Relaxed structures from a DFT study of these cases:
- the reaction C4H12NSi* + H2 → C4H13NSi + H* at a full inhibitor layer of bis(dimethylamino)dimethylsilane (bound by SiMe2(NMe2)2 + H* → SiC4H12N* + C2H7N; 2.1 per nm²) on amorphous SiO2 with 4.1 OH per nm²
- H2 adsorbed on a full inhibitor layer of bis(dimethylamino)dimethylsilane (bound by SiMe2(NMe2)2 + H* → SiC4H12N* + C2H7N; 2.1 per nm²) on amorphous SiO2 with 4.1 OH per nm²

They can include metastable forms and reference structures, such as a clean host or a free molecule. Learned potentials proposed many of the starting structures, and made any amorphous part.

A slab (C12H45N3O60Si32), relaxed in r2SCAN+rVV10 with the first 34 atoms held:
152
Lattice="12.0481 0 0 -0.1842 12.0409 0 0 0 30" pbc="T T F"
H 6.495 8.504 6
H 1.397 2.37 6.221
H 5.891 4.253 6.189
H 11.44 11.547 6.235
O 0.269 11.591 6.618
O 0.771 2.226 6.933
O 8.161 3.645 7.092
H 10.633 4.226 7.212
Si 6.606 3.958 7.436
Si 6.571 8.685 7.449
Si 0.771 0.764 7.654
O 7.192 10.182 7.744
H 2.94 4.14 7.884
Si 9.444 3.98 8.027
O 5.941 2.668 8.148
O 7.549 7.546 8.092
O 5.076 8.57 8.086
O 2.237 0.405 8.21
O 6.488 5.182 8.481
O 9.145 0.083 8.704
O 11.695 0.874 8.784
O 9.067 5.368 8.81
O 3.884 10.753 8.875
O 9.703 2.679 8.951
Si 7.654 6.183 8.968
Si 7.948 10.878 9.001
Si 3.326 0.06 9.346
Si 10.2 1.178 9.301
Si 4.285 9.267 9.312
O 8.806 9.659 9.647
O 2.968 8.441 9.835
O 6.863 11.426 10.101
O 5.329 9.28 10.562
O 2.308 11.819 10.685
Si 3.011 4.298 9.333
O 3.022 5.894 9.463
O 4.472 1.162 9.659
Si 5.363 2.514 9.666
O 4.377 3.742 9.99
O 1.797 3.617 10.17
O 7.308 6.462 10.517
Si 2.858 7.023 10.574
O 6.532 2.627 10.795
O 10.343 1.086 10.904
Si 9.182 9.471 11.217
O 1.416 6.806 11.279
O 10.671 10 11.457
O 11.723 3.257 11.564
O 4.136 7.035 11.585
Si 1.287 3.321 11.682
Si 7.091 11.498 11.705
O 9.046 3.16 11.772
O 9.002 7.963 11.753
Si 10.451 2.339 11.939
Si 4.978 8.399 11.919
O 7.955 0.864 12.04
Si 7.605 2.438 11.998
Si 7.67 7.059 11.966
Si 1.996 0.299 12.129
O 8.149 10.349 12.105
O 1.971 1.935 12.223
O 0.297 11.851 12.313
O 6.409 7.942 12.524
O 1.641 4.593 12.663
Si 1.128 6.143 12.732
Si 11.426 10.611 12.745
O 5.838 11.356 12.717
O 4 9.258 12.872
O 7.973 5.893 13.023
O 11.634 6.232 13.249
O 0.31 9.393 13.253
O 2.713 11.605 13.261
O 10.751 1.79 13.425
O 7.085 2.787 13.494
H 4.92 5.535 13.565
O 1.887 7.166 13.761
O 10.338 11.199 13.811
Si 3.361 10.283 13.956
Si 1.124 8.508 14.334
H 7.896 10.28 14.304
H 4.926 3.979 14.384
Si 5.928 11.342 14.375
Si 10.267 0.649 14.463
O 9.324 4.174 14.532
C 4.709 5.04 14.516
Si 8.547 5.606 14.511
H 3.638 5.151 14.704
O 8.716 0.96 14.764
Si 7.383 1.893 14.848
Si 11.241 6.564 14.815
O 6.188 0.803 14.94
O 9.638 6.763 14.907
O 2.292 9.474 14.883
O 7.119 10.369 14.866
O 4.536 10.756 14.938
H 10.178 4.148 14.983
H 5.837 8.129 15.073
O -0.024 7.912 15.326
O 7.339 5.555 15.568
O 11.721 5.306 15.697
O 11.102 0.714 15.834
Si 5.701 5.809 15.88
C 5.48 7.643 15.984
H 1.694 0.714 16.147
H 7.471 3.725 16.125
H 4.426 7.9 16.115
O 7.328 2.771 16.189
H 10.137 9.588 16.218
H 1.723 3.265 16.275
H 4.243 3.442 16.562
H 2.621 11.453 16.597
H 0.169 2.583 16.72
H 8.846 10.673 16.749
H 6.037 8.094 16.808
H 2.482 6.068 16.87
C 1.734 12.01 16.91
C 0.945 3.277 17.043
C 9.847 10.305 16.988
N 0.612 11.099 17.073
Si 11.05 11.714 17.126
Si 0.307 4.998 17.221
N 5.321 5.056 17.365
C 4.63 3.792 17.518
H 10.101 3.447 17.583
C 1.672 6.197 17.595
H 1.349 7.236 17.551
H 1.833 9.472 17.557
H 9.085 4.891 17.748
H 2.178 0.498 17.841
H 5.295 3.014 17.909
H 9.769 9.767 17.937
C 0.949 9.989 17.946
H 1.383 2.901 17.969
H 0.128 9.271 17.987
H 3.783 3.899 18.209
C 9.904 4.318 18.212
N 11.1 5.127 18.378
H 6.407 6.476 18.473
H 9.814 1.038 18.615
C 5.882 5.53 18.614
H 2.096 6.01 18.584
C 10.842 0.668 18.652
H 10.087 6.967 18.699
H 11.502 1.527 18.779
H 6.597 4.808 19.033
H 1.183 10.308 18.975
H 9.543 3.949 19.179
C 10.849 6.32 19.162
H 11.762 6.903 19.283
H 5.096 5.69 19.364
H 10.934 0.041 19.543
H 10.488 6.052 20.161

A slab (C12H47N3O60Si32), relaxed in r2SCAN+rVV10 with the first 34 atoms held:
154
Lattice="12.0481 0 0 -0.1842 12.0409 0 0 0 30" pbc="T T F"
H 6.495 8.504 6
H 1.397 2.37 6.221
H 5.891 4.253 6.189
H 11.44 11.547 6.235
O 0.269 11.591 6.618
O 0.771 2.226 6.933
O 8.161 3.645 7.092
H 10.633 4.226 7.212
Si 6.606 3.958 7.436
Si 6.571 8.685 7.449
Si 0.771 0.764 7.654
O 7.192 10.182 7.744
H 2.94 4.14 7.884
Si 9.444 3.98 8.027
O 5.941 2.668 8.148
O 7.549 7.546 8.092
O 5.076 8.57 8.086
O 2.237 0.405 8.21
O 6.488 5.182 8.481
O 9.145 0.083 8.704
O 11.695 0.874 8.784
O 9.067 5.368 8.81
O 3.884 10.753 8.875
O 9.703 2.679 8.951
Si 7.654 6.183 8.968
Si 7.948 10.878 9.001
Si 3.326 0.06 9.346
Si 10.2 1.178 9.301
Si 4.285 9.267 9.312
O 8.806 9.659 9.647
O 2.968 8.441 9.835
O 6.863 11.426 10.101
O 5.329 9.28 10.562
O 2.308 11.819 10.685
Si 3.011 4.298 9.333
O 3.024 5.895 9.462
O 4.472 1.162 9.659
Si 5.363 2.514 9.665
O 4.377 3.741 9.99
O 1.796 3.619 10.167
O 7.31 6.459 10.519
Si 2.859 7.023 10.573
O 6.533 2.627 10.793
O 10.344 1.089 10.904
Si 9.181 9.471 11.218
O 1.417 6.802 11.279
O 10.67 10 11.462
O 11.722 3.262 11.565
O 4.138 7.035 11.583
Si 1.287 3.322 11.68
Si 7.091 11.501 11.705
O 9.045 3.162 11.775
O 9.002 7.963 11.752
Si 10.451 2.342 11.94
Si 4.981 8.398 11.919
O 7.956 0.866 12.041
Si 7.604 2.44 11.998
Si 7.671 7.058 11.968
Si 1.993 0.296 12.128
O 8.146 10.349 12.105
O 1.966 1.933 12.217
O 0.293 11.849 12.313
O 6.411 7.941 12.525
O 1.651 4.589 12.663
Si 1.137 6.14 12.735
O 5.836 11.362 12.715
Si 11.421 10.612 12.751
O 4.006 9.255 12.878
O 7.977 5.896 13.03
O 11.645 6.221 13.258
O 0.305 9.396 13.265
O 2.709 11.595 13.255
O 10.754 1.793 13.426
O 7.077 2.792 13.49
H 4.893 5.659 13.631
O 1.894 7.17 13.757
O 10.332 11.206 13.812
Si 3.362 10.281 13.956
Si 1.128 8.508 14.338
H 7.897 10.284 14.291
H 4.944 4.08 14.403
Si 5.929 11.347 14.372
Si 10.265 0.657 14.466
O 9.321 4.176 14.536
Si 8.554 5.613 14.517
H 3.25 2.239 14.597
C 4.709 5.132 14.571
O 8.715 0.979 14.766
Si 7.378 1.904 14.848
H 3.64 5.216 14.781
Si 11.253 6.556 14.824
O 6.191 0.805 14.943
O 9.652 6.764 14.91
O 2.296 9.474 14.886
O 7.125 10.379 14.859
O 4.536 10.764 14.936
H 3.761 1.831 14.953
H 10.167 4.14 15.002
H 5.919 8.197 15.15
O -0.012 7.905 15.334
O 7.354 5.577 15.583
O 11.73 5.3 15.713
O 11.095 0.717 15.84
Si 5.73 5.869 15.929
H 1.663 0.718 16.139
H 7.452 3.739 16.125
C 5.548 7.705 16.051
O 7.307 2.784 16.187
H 4.497 7.976 16.177
H 10.133 9.585 16.199
H 1.724 3.259 16.413
H 4.152 3.59 16.634
H 2.6 11.467 16.591
H 8.834 10.658 16.735
H 0.149 2.59 16.796
H 2.464 6.074 16.945
H 6.104 8.134 16.888
C 1.712 12.022 16.907
C 9.838 10.296 16.973
C 0.91 3.289 17.142
N 0.597 11.107 17.087
Si 11.032 11.711 17.128
Si 0.275 5.017 17.259
N 5.369 5.109 17.415
C 4.617 3.882 17.574
C 1.634 6.22 17.642
H 1.315 7.259 17.566
H 1.823 9.486 17.58
H 10.097 3.43 17.653
H 9.059 4.867 17.673
H 2.162 0.521 17.83
H 5.258 3.053 17.899
H 9.762 9.751 17.918
H 0.121 9.289 18.023
C 0.942 10.007 17.969
H 1.305 2.931 18.094
C 9.86 4.338 18.212
H 3.821 4.013 18.32
N 11.039 5.172 18.382
H 6.603 6.433 18.488
H 10.012 7.034 18.471
H 9.769 1.02 18.607
C 6.008 5.531 18.645
H 2.027 6.054 18.648
C 10.796 0.649 18.657
H 11.455 1.506 18.807
H 6.679 4.753 19.035
C 10.725 6.423 19.047
H 1.182 10.337 18.993
H 9.455 4.03 19.183
H 11.628 7.012 19.208
H 5.265 5.75 19.424
H 10.872 0.012 19.542
H 10.274 6.229 20.027

A slab (C12H47N3O60Si32), relaxed in r2SCAN+rVV10 with the first 34 atoms held:
154
Lattice="12.0481 0 0 -0.1842 12.0409 0 0 0 30" pbc="T T F"
H 6.495 8.504 6
H 1.397 2.37 6.221
H 5.891 4.253 6.189
H 11.44 11.547 6.235
O 0.269 11.591 6.618
O 0.771 2.226 6.933
O 8.161 3.645 7.092
H 10.633 4.226 7.212
Si 6.606 3.958 7.436
Si 6.571 8.685 7.449
Si 0.771 0.764 7.654
O 7.192 10.182 7.744
H 2.94 4.14 7.884
Si 9.444 3.98 8.027
O 5.941 2.668 8.148
O 7.549 7.546 8.092
O 5.076 8.57 8.086
O 2.237 0.405 8.21
O 6.488 5.182 8.481
O 9.145 0.083 8.704
O 11.695 0.874 8.784
O 9.067 5.368 8.81
O 3.884 10.753 8.875
O 9.703 2.679 8.951
Si 7.654 6.183 8.968
Si 7.948 10.878 9.001
Si 3.326 0.06 9.346
Si 10.2 1.178 9.301
Si 4.285 9.267 9.312
O 8.806 9.659 9.647
O 2.968 8.441 9.835
O 6.863 11.426 10.101
O 5.329 9.28 10.562
O 2.308 11.819 10.685
Si 3.012 4.299 9.334
O 3.022 5.895 9.467
O 4.471 1.163 9.659
Si 5.363 2.514 9.666
O 4.378 3.743 9.989
O 1.799 3.62 10.171
O 7.302 6.466 10.514
Si 2.856 7.025 10.577
O 6.529 2.625 10.801
O 10.342 1.085 10.902
Si 9.182 9.468 11.216
O 1.414 6.809 11.282
O 10.673 9.995 11.455
O 11.72 3.258 11.556
O 4.134 7.038 11.589
Si 1.283 3.323 11.681
Si 7.093 11.496 11.706
O 9.044 3.16 11.768
O 8.999 7.96 11.751
Si 10.45 2.34 11.934
Si 4.977 8.402 11.921
O 7.96 0.862 12.038
Si 7.607 2.435 12
Si 7.665 7.06 11.963
Si 1.994 0.302 12.128
O 8.151 10.348 12.105
O 1.968 1.938 12.223
O 0.295 11.853 12.304
O 6.407 7.944 12.526
O 1.629 4.594 12.666
Si 1.119 6.146 12.734
Si 11.431 10.609 12.739
O 5.844 11.355 12.723
O 3.997 9.264 12.87
O 7.963 5.884 13.011
O 11.624 6.243 13.246
O 0.325 9.396 13.239
O 2.708 11.609 13.264
O 10.752 1.79 13.419
O 7.099 2.777 13.502
H 4.96 5.478 13.488
O 1.88 7.162 13.769
O 10.348 11.194 13.811
Si 3.359 10.286 13.956
H 4.949 3.919 14.304
Si 1.122 8.511 14.333
H 7.904 10.277 14.33
C 4.726 4.98 14.432
Si 5.933 11.335 14.381
Si 10.285 0.646 14.46
O 9.327 4.184 14.527
Si 8.535 5.606 14.5
H 3.65 5.087 14.591
O 8.732 0.945 14.77
Si 11.221 6.583 14.809
O 6.205 0.795 14.95
Si 7.403 1.882 14.855
O 9.616 6.778 14.89
O 2.293 9.473 14.883
O 7.114 10.35 14.875
O 4.535 10.758 14.938
H 10.174 4.168 14.992
H 5.876 8.12 15.141
O -0.04 7.929 15.317
O 7.324 5.556 15.555
O 11.684 5.328 15.703
O 11.139 0.727 15.817
Si 5.669 5.755 15.826
C 5.373 7.579 15.944
H 4.301 7.786 15.874
H 1.731 3.298 16.04
H 1.773 0.714 16.149
H 7.479 3.718 16.13
O 7.365 2.76 16.196
H 10.137 9.625 16.302
H 4.202 3.369 16.449
H 0.215 2.592 16.575
H 2.675 11.435 16.605
H 2.495 6.11 16.698
H 8.877 10.751 16.82
C 1.014 3.275 16.866
H 5.729 8.009 16.882
C 1.792 12.002 16.91
C 9.877 10.374 17.053
N 0.656 11.104 17.056
Si 11.11 11.758 17.13
Si 0.377 4.979 17.167
H 8.354 7.524 17.202
N 5.283 4.963 17.29
C 4.599 3.692 17.41
H 10.117 3.509 17.512
C 1.75 6.181 17.496
H 1.408 7.214 17.544
H 1.855 9.458 17.534
H 1.52 2.86 17.738
H 2.233 0.48 17.848
H 5.272 2.905 17.773
H 9.19 4.978 17.867
H 8.272 7.849 17.865
C 0.976 9.984 17.924
H 0.146 9.275 17.958
H 9.807 9.866 18.018
H 3.759 3.776 18.113
C 9.999 4.325 18.229
N 11.245 5.051 18.404
H 2.265 5.945 18.43
H 6.36 6.356 18.44
C 10.967 0.758 18.64
H 9.941 1.137 18.629
C 5.841 5.404 18.553
H 11.638 1.614 18.721
H 6.561 4.674 18.95
H 1.212 10.294 18.955
H 10.387 6.88 19.062
H 9.67 3.88 19.175
H 5.053 5.535 19.307
C 11.133 6.13 19.365
H 11.084 0.155 19.545
H 0.042 6.635 19.493
H 10.828 5.739 20.343

A slab (C12H45N3O60Si32), relaxed in r2SCAN+rVV10 with the first 34 atoms held:
152
Lattice="12.0481 0 0 -0.1842 12.0409 0 0 0 30" pbc="T T F"
H 6.495 8.504 6
H 1.397 2.37 6.221
H 5.891 4.253 6.189
H 11.44 11.547 6.235
O 0.269 11.591 6.618
O 0.771 2.226 6.933
O 8.161 3.645 7.092
H 10.633 4.226 7.212
Si 6.606 3.958 7.436
Si 6.571 8.685 7.449
Si 0.771 0.764 7.654
O 7.192 10.182 7.744
H 2.94 4.14 7.884
Si 9.444 3.98 8.027
O 5.941 2.668 8.148
O 7.549 7.546 8.092
O 5.076 8.57 8.086
O 2.237 0.405 8.21
O 6.488 5.182 8.481
O 9.145 0.083 8.704
O 11.695 0.874 8.784
O 9.067 5.368 8.81
O 3.884 10.753 8.875
O 9.703 2.679 8.951
Si 7.654 6.183 8.968
Si 7.948 10.878 9.001
Si 3.326 0.06 9.346
Si 10.2 1.178 9.301
Si 4.285 9.267 9.312
O 8.806 9.659 9.647
O 2.968 8.441 9.835
O 6.863 11.426 10.101
O 5.329 9.28 10.562
O 2.308 11.819 10.685
Si 3.011 4.298 9.333
O 3.023 5.894 9.464
O 4.472 1.162 9.659
Si 5.363 2.514 9.665
O 4.378 3.742 9.99
O 1.798 3.617 10.17
O 7.307 6.462 10.517
Si 2.857 7.023 10.574
O 6.532 2.626 10.794
O 10.343 1.087 10.904
Si 9.181 9.47 11.217
O 1.415 6.806 11.278
O 10.671 9.999 11.458
O 11.723 3.258 11.563
O 4.136 7.035 11.585
Si 1.287 3.322 11.682
Si 7.091 11.498 11.705
O 9.045 3.16 11.772
O 9 7.963 11.753
Si 10.45 2.34 11.938
Si 4.978 8.399 11.919
O 7.956 0.864 12.041
Si 7.605 2.438 11.999
Si 7.668 7.059 11.966
Si 1.995 0.299 12.129
O 8.148 10.349 12.105
O 1.97 1.935 12.223
O 0.296 11.85 12.312
O 6.408 7.943 12.525
O 1.641 4.593 12.663
Si 1.127 6.144 12.732
Si 11.424 10.612 12.747
O 5.837 11.356 12.716
O 3.999 9.259 12.871
O 7.971 5.893 13.023
O 11.634 6.233 13.249
O 0.308 9.395 13.257
O 2.71 11.605 13.263
O 10.752 1.792 13.425
O 7.082 2.789 13.493
H 4.917 5.526 13.586
O 1.887 7.167 13.759
O 10.335 11.203 13.81
Si 3.36 10.282 13.955
Si 1.124 8.508 14.336
H 7.893 10.273 14.294
H 4.902 3.98 14.425
Si 5.929 11.342 14.373
Si 10.267 0.653 14.464
O 9.319 4.177 14.535
C 4.7 5.046 14.543
Si 8.545 5.61 14.511
H 3.631 5.174 14.729
O 8.717 0.969 14.768
Si 7.38 1.895 14.848
Si 11.24 6.565 14.816
O 6.189 0.802 14.939
O 9.638 6.768 14.903
O 2.293 9.472 14.882
O 7.123 10.372 14.863
O 4.537 10.755 14.936
H 10.173 4.15 14.985
H 5.842 8.142 15.09
O -0.021 7.91 15.329
O 7.34 5.565 15.57
O 11.712 5.305 15.699
O 11.106 0.716 15.833
Si 5.706 5.819 15.895
C 5.482 7.652 15.996
H 1.708 0.692 16.101
H 7.467 3.726 16.127
H 4.426 7.905 16.122
O 7.315 2.773 16.19
H 1.736 3.283 16.191
H 10.13 9.594 16.21
H 4.168 3.512 16.618
H 2.631 11.437 16.577
H 0.217 2.557 16.681
H 6.032 8.1 16.826
H 8.848 10.685 16.751
H 2.452 6.111 16.877
C 1.744 12 16.877
C 0.985 3.268 16.986
C 9.849 10.31 16.984
N 0.621 11.09 17.05
Si 11.062 11.711 17.119
Si 0.311 4.969 17.211
N 5.352 5.067 17.387
H 10.135 3.36 17.524
H 1.835 9.46 17.549
C 4.62 3.829 17.557
C 1.647 6.191 17.614
H 1.295 7.222 17.613
H 9.102 4.79 17.701
H 2.185 0.502 17.8
H 1.464 2.893 17.892
H 5.273 3.017 17.899
H 9.771 9.768 17.931
C 0.961 9.993 17.939
H 0.134 9.283 18.002
C 9.918 4.216 18.166
H 3.815 3.956 18.294
N 11.102 5.034 18.373
H 6.564 6.418 18.448
H 9.846 1.018 18.646
C 5.996 5.501 18.611
H 2.087 5.978 18.592
C 10.878 0.658 18.655
H 10.076 6.872 18.676
H 11.533 1.524 18.769
H 6.69 4.739 18.991
H 1.21 10.328 18.959
H 9.545 3.823 19.119
C 10.814 6.215 19.163
H 11.72 6.793 19.341
H 5.257 5.698 19.399
H 10.999 0.031 19.543
H 10.402 5.928 20.138

A slab (C8H34N2O60Si31), relaxed in r2SCAN+rVV10 with the first 34 atoms held:
135
Lattice="12.0481 0 0 -0.1842 12.0409 0 0 0 30" pbc="T T F"
H 6.495 8.504 6
H 1.397 2.37 6.221
H 5.891 4.253 6.189
H 11.44 11.547 6.235
O 0.269 11.591 6.618
O 0.771 2.226 6.933
O 8.161 3.645 7.092
H 10.633 4.226 7.212
Si 6.606 3.958 7.436
Si 6.571 8.685 7.449
Si 0.771 0.764 7.654
O 7.192 10.182 7.744
H 2.94 4.14 7.884
Si 9.444 3.98 8.027
O 5.941 2.668 8.148
O 7.549 7.546 8.092
O 5.076 8.57 8.086
O 2.237 0.405 8.21
O 6.488 5.182 8.481
O 9.145 0.083 8.704
O 11.695 0.874 8.784
O 9.067 5.368 8.81
O 3.884 10.753 8.875
O 9.703 2.679 8.951
Si 7.654 6.183 8.968
Si 7.948 10.878 9.001
Si 3.326 0.06 9.346
Si 10.2 1.178 9.301
Si 4.285 9.267 9.312
O 8.806 9.659 9.647
O 2.968 8.441 9.835
O 6.863 11.426 10.101
O 5.329 9.28 10.562
O 2.308 11.819 10.685
Si 3.013 4.297 9.33
O 3.012 5.893 9.464
O 4.468 1.165 9.658
Si 5.361 2.515 9.664
O 4.381 3.749 9.987
O 1.804 3.602 10.158
O 7.312 6.456 10.519
Si 2.851 7.024 10.572
O 6.523 2.621 10.798
O 10.346 1.094 10.899
Si 9.178 9.477 11.223
O 1.404 6.799 11.276
O 11.718 3.284 11.53
O 10.657 10.015 11.506
O 4.13 7.037 11.583
O 9.031 3.178 11.742
Si 1.283 3.313 11.666
O 9.004 7.965 11.747
Si 7.09 11.502 11.708
Si 10.441 2.37 11.906
Si 4.981 8.397 11.919
O 7.961 0.867 12.039
Si 7.602 2.44 11.996
Si 7.677 7.057 11.966
Si 1.997 0.287 12.135
O 8.143 10.351 12.107
O 1.946 1.924 12.219
O 0.312 11.811 12.346
O 6.41 7.931 12.521
O 1.661 4.579 12.65
Si 1.146 6.128 12.73
O 5.842 11.363 12.727
Si 11.409 10.608 12.806
O 4.011 9.256 12.879
O 7.995 5.899 13.028
O 11.676 6.171 13.318
O 0.236 9.355 13.342
O 2.735 11.606 13.258
O 10.74 1.825 13.383
H 5.07 5.567 13.441
O 7.092 2.79 13.492
O 1.918 7.163 13.736
O 10.359 11.243 13.886
Si 3.371 10.283 13.96
H 4.916 4.025 14.269
C 4.756 5.099 14.375
Si 1.139 8.476 14.355
H 7.96 10.376 14.403
Si 5.94 11.347 14.385
Si 10.297 0.726 14.474
O 9.312 4.165 14.531
H 3.685 5.282 14.479
Si 8.55 5.603 14.52
O 8.74 0.996 14.794
O 6.202 0.81 14.942
Si 7.39 1.909 14.857
Si 11.257 6.513 14.876
O 9.663 6.741 14.929
O 2.293 9.471 14.875
O 7.128 10.375 14.887
O 4.545 10.757 14.945
H 10.087 4.087 15.104
H 5.905 8.185 15.156
O 0.068 7.808 15.394
O 7.336 5.577 15.57
O 11.193 0.95 15.777
O 11.562 5.231 15.841
Si 5.684 5.814 15.811
H 1.682 1.724 15.863
H 3.129 0.722 16.035
C 5.462 7.641 15.991
H 4.4 7.896 16.04
H 7.426 3.746 16.137
H 0.41 5.059 16.138
O 7.303 2.789 16.194
H 3.948 3.592 16.352
C 2.212 1.047 16.538
H 10.932 9.876 16.573
H 5.933 8.026 16.898
N 1.193 11.94 16.861
Si 11.745 0.174 17.128
N 5.246 4.985 17.239
H 2.821 10.662 17.203
C 4.431 3.791 17.308
C 10.662 10.604 17.341
H 9.584 10.779 17.269
H 2.514 1.614 17.433
H 5.024 2.905 17.57
C 1.899 10.98 17.696
H 1.285 10.092 17.855
H 3.644 3.908 18.067
H 10.85 10.148 18.316
H 11.894 2.301 18.385
H 6.503 6.193 18.416
C 11.395 1.34 18.537
C 5.894 5.291 18.499
H 10.324 1.535 18.629
H 2.174 11.393 18.679
H 6.551 4.471 18.821
H 5.154 5.457 19.293
H 11.745 0.931 19.488

A molecule (C4H13NSi), relaxed in r2SCAN+rVV10:
19
C4H13NSi
Si 0.741 -0.343 -0.304
C 1.271 -1.542 1.023
H 2.321 -1.807 0.88
H 1.165 -1.1 2.016
H 0.7 -2.472 1.002
C 1.893 1.123 -0.372
H 2.924 0.772 -0.459
H 1.819 1.727 0.534
H 1.7 1.768 -1.23
C -1.391 1.387 -0.628
N -0.864 0.208 0.032
C -1.908 -0.757 0.317
H -0.604 2.123 -0.79
H -1.852 1.159 -1.602
H -2.161 1.855 -0.004
H -2.678 -0.305 0.953
H -1.504 -1.618 0.848
H -2.407 -1.121 -0.594
H 0.834 -1.057 -1.621

A slab (C8H34N2O60Si31), relaxed in r2SCAN+rVV10 with the first 34 atoms held:
135
Lattice="12.0481 0 0 -0.1842 12.0409 0 0 0 30" pbc="T T F"
H 6.495 8.504 6
H 1.397 2.37 6.221
H 5.891 4.253 6.189
H 11.44 11.547 6.236
O 0.269 11.59 6.618
O 0.771 2.226 6.933
O 8.161 3.645 7.092
H 10.634 4.226 7.212
Si 6.606 3.958 7.436
Si 6.571 8.685 7.449
Si 0.771 0.764 7.654
O 7.192 10.182 7.744
H 2.94 4.14 7.884
Si 9.444 3.98 8.027
O 5.941 2.668 8.148
O 7.549 7.546 8.092
O 5.076 8.57 8.086
O 2.237 0.405 8.21
O 6.488 5.182 8.481
O 9.145 0.083 8.704
O 11.695 0.874 8.784
O 9.067 5.368 8.81
O 3.884 10.753 8.875
O 9.703 2.679 8.951
Si 7.654 6.183 8.968
Si 7.948 10.878 9.001
Si 3.326 0.06 9.347
Si 10.2 1.178 9.301
Si 4.285 9.267 9.312
O 8.806 9.659 9.647
O 2.968 8.441 9.835
O 6.863 11.426 10.101
O 5.329 9.28 10.562
O 2.308 11.819 10.685
Si 3.022 4.3 9.332
O 3.019 5.894 9.469
O 4.474 1.165 9.663
Si 5.367 2.515 9.667
O 4.392 3.75 9.991
O 1.816 3.596 10.157
O 7.31 6.459 10.519
Si 2.847 7.024 10.581
O 6.549 2.632 10.793
O 10.335 1.071 10.899
Si 9.187 9.48 11.221
O 1.404 6.791 11.283
O 11.737 3.249 11.522
O 10.665 10.018 11.505
O 4.13 7.041 11.587
Si 1.305 3.311 11.67
O 9.005 7.968 11.736
Si 7.09 11.493 11.708
O 9.067 3.166 11.832
Si 10.482 2.322 11.911
Si 4.969 8.406 11.922
O 7.966 0.861 12.031
Si 7.605 2.425 12.005
Si 7.663 7.083 11.96
Si 2.001 0.285 12.138
O 8.149 10.352 12.107
O 1.966 1.922 12.221
O 0.308 11.824 12.34
O 6.405 7.962 12.519
O 1.659 4.577 12.648
Si 1.139 6.127 12.747
O 5.845 11.365 12.729
Si 11.423 10.605 12.807
O 3.999 9.265 12.878
O 7.962 5.942 13.042
O 11.666 6.172 13.321
O 0.263 9.364 13.332
O 2.73 11.603 13.265
O 10.758 1.814 13.402
O 7.11 2.783 13.504
H 9.351 3.87 13.635
H 4.968 5.64 13.598
O 1.919 7.169 13.735
O 10.366 11.236 13.885
Si 3.361 10.279 13.972
H 4.95 4.064 14.382
Si 1.137 8.47 14.366
H 7.963 10.369 14.405
Si 5.939 11.339 14.389
Si 10.31 0.707 14.497
O 9.364 4.274 14.513
C 4.744 5.125 14.534
Si 8.545 5.691 14.535
H 3.674 5.244 14.72
O 8.748 0.993 14.788
O 6.205 0.803 14.949
Si 7.393 1.895 14.875
Si 11.258 6.505 14.897
O 9.662 6.813 14.925
O 2.291 9.469 14.89
O 7.13 10.371 14.886
O 4.545 10.753 14.947
H 5.913 8.2 15.225
O 0.055 7.822 15.39
O 7.374 5.605 15.621
H 11.221 4.473 15.722
O 11.196 0.922 15.799
H 1.663 1.822 15.916
O 11.702 5.295 15.873
Si 5.727 5.843 15.931
H 3.126 0.828 15.985
H 7.461 3.747 16.144
C 5.515 7.673 16.094
O 7.324 2.791 16.196
H 4.456 7.927 16.192
C 2.233 1.131 16.542
H 4.058 3.604 16.539
H 11.043 9.876 16.718
N 1.242 12.009 16.883
H 6.033 8.075 16.966
Si 11.794 0.212 17.171
H 2.899 10.759 17.189
H 2.574 1.679 17.434
N 5.365 5.018 17.376
H 9.676 10.767 17.394
C 4.548 3.827 17.486
C 10.759 10.628 17.457
C 1.981 11.06 17.701
H 5.147 2.952 17.766
H 1.389 10.16 17.874
H 3.766 3.965 18.244
H 11.905 2.399 18.309
H 10.974 10.222 18.447
C 11.435 1.435 18.525
H 6.645 6.253 18.497
H 10.361 1.608 18.623
C 6.042 5.35 18.614
H 2.27 11.479 18.678
H 6.711 4.54 18.933
H 5.323 5.528 19.423
H 11.811 1.091 19.491
